Relaxed structures from a DFT study of a C vacancy in a stack of monoclinic HfO2(001) between TaC(001) electrodes

They can include metastable forms and reference structures, such as a clean host or a free molecule. Learned potentials proposed many of the starting structures, and made any amorphous part.

A periodic cell (C64Hf60O120Ta65), relaxed in r2SCAN:
309
Lattice="11.465 0 0 0.1213 11.555 0 0.0955 0.932 28.1631" pbc="T T T"
Ta 11.364 0.483 0.036
C 10.882 2.714 0.018
C 3.832 3.556 0.002
C 1.215 5.367 0.001
Ta 3.372 5.721 0.041
Ta 5.153 8.563 0.036
Ta 9.775 9.388 0.016
C 9.151 0.063 0.068
Ta 4.232 1.338 0.075
Ta 8.781 2.329 0.09
Ta 1.599 3.153 0.085
Ta 6.086 3.951 0.087
Ta 7.949 6.661 0.058
Ta 0.854 7.58 0.055
C 4.861 10.704 0.085
Ta 7.104 11.21 0.095
Ta 10.503 4.983 0.199
Ta 5.614 6.244 2.135
C 11.345 0.49 2.227
Ta 2.068 0.909 2.209
C 4.292 1.361 2.224
Ta 6.536 1.831 2.195
Ta 10.887 2.672 2.249
C 1.653 3.145 2.23
Ta 3.886 3.579 2.238
C 6.069 4.035 2.244
C 10.498 4.943 2.246
C 3.454 5.811 2.209
C 7.862 6.714 2.209
Ta 10.097 7.209 2.237
C 0.835 7.597 2.225
Ta 3.022 8.044 2.208
C 5.258 8.485 2.204
Ta 7.49 8.932 2.202
C 9.677 9.385 2.214
Ta 0.419 9.835 2.219
C 2.629 10.258 2.21
C 7.055 11.152 2.238
C 8.716 2.269 2.255
Ta 8.231 4.503 2.265
Ta 1.304 5.388 2.258
Ta 4.824 10.703 2.253
Ta 9.292 11.573 2.25
C 2.084 0.931 4.438
Ta 4.299 1.365 4.435
Ta 1.633 3.151 4.437
C 3.866 3.591 4.44
Ta 6.082 4.051 4.44
C 8.294 4.485 4.437
Ta 10.505 4.946 4.449
Ta 3.468 5.82 4.43
C 5.658 6.258 4.436
Ta 7.859 6.688 4.446
C 3.034 8.032 4.41
C 0.423 9.824 4.432
Ta 2.618 10.254 4.446
Ta 11.354 0.506 4.457
C 6.5 1.821 4.453
Ta 8.708 2.276 4.463
C 10.922 2.711 4.493
C 1.24 5.372 4.461
C 10.085 7.157 4.472
Ta 0.831 7.589 4.47
Ta 5.232 8.469 4.456
C 7.462 8.923 4.463
Ta 9.696 9.368 4.468
C 4.826 10.704 4.451
Ta 7.039 11.174 4.454
C 9.256 11.612 4.46
Ta 3.807 3.622 6.64
C 6.071 4.035 6.65
Ta 8.318 4.513 6.618
C 7.87 6.696 6.649
Ta 3.055 7.968 6.606
Ta 7.474 8.911 6.606
Ta 0.33 9.838 6.631
Ta 4.92 10.676 6.646
C 11.344 0.491 6.687
Ta 2.116 1.024 6.657
C 4.296 1.368 6.65
Ta 6.469 1.8 6.696
C 8.714 2.272 6.668
C 1.659 3.157 6.681
C 10.499 4.943 6.694
Ta 1.243 5.306 6.675
C 3.456 5.812 6.673
Ta 5.687 6.29 6.729
Ta 10.018 7.185 6.737
C 0.815 7.595 6.667
C 5.241 8.476 6.666
C 9.653 9.379 6.67
C 2.618 10.263 6.652
C 7.055 11.15 6.654
Ta 9.22 11.569 6.674
Ta 10.957 2.712 6.773
Ta 2.607 10.231 8.693
Ta 11.387 0.499 8.831
Ta 4.262 1.289 8.822
Ta 8.716 2.293 8.811
Ta 6.012 3.985 8.794
C 8.278 4.477 8.816
Ta 7.864 6.49 8.832
Ta 0.855 7.604 8.809
C 3.027 8.027 8.818
Ta 5.1 8.511 8.807
Ta 9.803 9.485 8.842
Ta 7.064 11.322 8.82
C 2.137 0.929 8.904
C 6.476 1.854 8.939
Ta 1.69 3.171 8.899
C 3.847 3.589 8.857
Ta 10.539 4.955 8.869
Ta 3.423 5.817 8.877
C 0.446 9.831 8.857
C 4.841 10.671 8.93
C 9.283 11.629 8.928
C 1.242 5.388 8.966
C 5.656 6.25 8.994
C 9.982 7.183 9.034
C 10.89 2.724 9.161
O 4.4 1.477 10.945
O 7.817 6.528 10.923
O 0.311 7.717 10.912
O 5.826 8.51 10.887
O 8.404 2.471 10.973
O 3.711 5.664 11.045
O 9.706 9.669 11.033
O 0.967 11.658 10.982
O 1.717 2.953 11.129
O 6.047 4.025 11.148
O 7.095 11.452 11.108
Hf 6.404 1.914 11.151
Hf 5.791 6.025 11.154
O 10.318 5.062 11.28
Hf 9.803 7.022 11.342
O 3.053 8.622 11.287
Hf 7.598 9.552 11.265
Hf 10.195 3.022 11.408
Hf 2.554 1.062 11.635
Hf 11.001 10.859 12.024
Hf 2.69 4.375 12.221
Hf 1.591 7.926 12.315
O 10.304 1.188 12.403
Hf 4.562 9.123 12.39
O 8.469 8.267 12.593
O 3.624 10.911 12.598
O 1.694 6.008 12.782
O 3.268 2.515 13.193
O 5.459 7.242 13.164
O 0.832 9.636 13.178
O 6.463 9.843 13.284
O 1.516 0.647 13.505
O 6.025 1.587 13.539
O 9.244 3.168 13.475
O 11.046 7.319 13.5
O 4.203 4.862 13.633
O 1.072 3.881 13.794
O 8.139 6.088 13.922
O 3.28 8.501 13.916
O 10.183 10.787 13.941
Hf 7.337 7.88 14.205
Hf 9.558 1.271 14.338
Hf 4.926 3.13 14.419
Hf 2.502 10.556 14.37
Hf 0.439 5.733 14.481
Hf 6.288 11.382 14.696
Hf 1.707 2.246 14.764
Hf 4.152 6.667 14.804
Hf 10.865 9.038 14.819
Hf 8.518 4.444 14.86
O 11.199 1.799 15.223
O 6.569 4.003 15.206
O 4.331 11.085 15.155
O 2.107 6.36 15.302
O 8.917 8.62 15.253
O 8.176 11.777 15.477
O 10.472 4.776 15.694
O 3.585 2.479 15.786
O 5.99 7.029 15.771
O 1.314 9.416 15.763
O 6.626 9.61 16.014
O 8.916 2.578 16.065
O 11.297 7.22 16.131
O 2.105 11.878 16.059
O 4.351 4.992 16.217
O 5.813 1.049 16.43
O 3.696 7.869 16.547
O 1.317 3.316 16.585
O 10.507 10.136 16.604
O 8.224 5.466 16.72
Hf 3.85 0.574 17.014
Hf 10.774 2.913 17.019
Hf 1.71 7.538 17.047
Hf 8.5 9.78 16.965
Hf 6.211 5.21 17.094
Hf 7.558 1.605 17.332
Hf 9.95 6.24 17.449
Hf 5.404 8.531 17.392
Hf 0.797 10.826 17.411
Hf 3.047 3.949 17.471
O 11.228 1.083 17.772
O 8.977 8.006 17.824
O 4.476 10.343 17.798
O 6.682 3.393 17.857
O 2.168 5.771 17.909
O 8.577 11.487 18.237
O 3.899 2.215 18.363
O 10.845 4.548 18.373
O 6.276 6.84 18.429
O 1.725 9.155 18.398
O 9.289 2.488 18.647
O 2.493 11.697 18.623
O 7.064 9.406 18.651
O 4.769 4.755 18.82
O 0.163 7.107 18.753
O 6.496 1.252 19.168
O 4.312 8.201 19.217
O 1.973 3.623 19.26
O 8.922 5.933 19.342
O 11.259 10.536 19.258
Hf 10.14 0.761 19.583
Hf 3.376 10.009 19.626
Hf 5.647 3.059 19.692
Hf 1.084 5.437 19.691
Hf 7.945 7.727 19.681
Hf 2.398 1.769 19.99
Hf 9.369 4.097 20.034
Hf 7.11 11.031 20.019
Hf 4.824 6.452 20.122
Hf 0.192 8.736 20.115
O 0.389 1.489 20.384
O 9.656 8.522 20.395
O 5.112 10.71 20.43
O 7.384 3.676 20.544
O 2.833 6.056 20.54
O 4.277 2.081 20.936
O 8.981 11.28 20.883
O 11.243 4.38 20.989
O 6.708 6.671 21.079
O 2.1 9.02 21.056
O 9.595 2.198 21.244
O 2.805 11.482 21.198
O 7.357 9.181 21.279
O 0.579 6.827 21.389
O 5.176 4.48 21.535
O 2.02 2.793 21.839
O 4.418 7.601 21.832
O 6.74 12.184 21.867
O 9.041 4.938 21.977
O 11.264 9.728 21.986
Hf 4.724 11.805 22.199
Hf 11.472 2.479 22.26
Hf 2.472 7.178 22.326
Hf 9.21 9.493 22.277
Hf 7.088 4.753 22.381
Hf 8.312 1.442 22.631
Hf 3.68 3.474 22.623
Hf 10.804 5.718 22.723
Hf 1.558 10.532 22.678
O 9.646 7.469 22.801
Hf 6.153 8.154 22.773
O 3.141 5.424 23.148
O 0.609 12.288 23.097
O 5.303 10.088 23.184
O 4.545 1.864 23.519
O 7.251 3.044 23.489
O 9.165 11.294 23.459
O 0.225 4.038 23.575
O 6.944 6.347 23.71
O 2.43 8.835 23.727
O 3.242 11.417 23.697
O 9.942 2.151 23.857
O 7.847 9.005 23.888
O 1.042 6.658 24.055
O 4.967 7.921 24.419
O 2.779 3.326 24.523
O 9.823 5.396 24.619
O 0.594 10.342 24.6
Hf 8.803 7.128 24.652
Hf 4.061 9.771 24.807
Hf 10.7 11.806 24.819
Hf 2.262 5.232 25.032
Hf 3.246 1.452 25.18
Hf 0.694 8.437 25.159
O 10.306 8.177 25.28
Hf 10.62 3.547 25.428
Hf 6.766 2.718 25.921
Hf 5.67 6.687 25.893
Hf 7.609 10.151 25.886
O 7.232 12.16 25.933
O 11.374 1.655 25.991
O 6.186 4.762 25.994
O 3.591 6.351 25.995
O 4.757 2.141 26.126
O 8.753 3.161 26.12
O 0.92 4.35 26.133
O 7.554 7.751 26.107
O 5.579 9.791 26.086
O 9.612 10.643 26.061
O 3.108 11.174 26.081
C 2.199 1.873 28.004
C 6.629 2.733 28.127
C 5.717 7.14 28.067
C 10.175 8.091 28.146
C 3.159 8.962 28.066
C 7.584 9.906 28.096
C 0.533 10.762 28.089
C 8.406 5.44 28.156
Ta 2.71 11.199 28.159
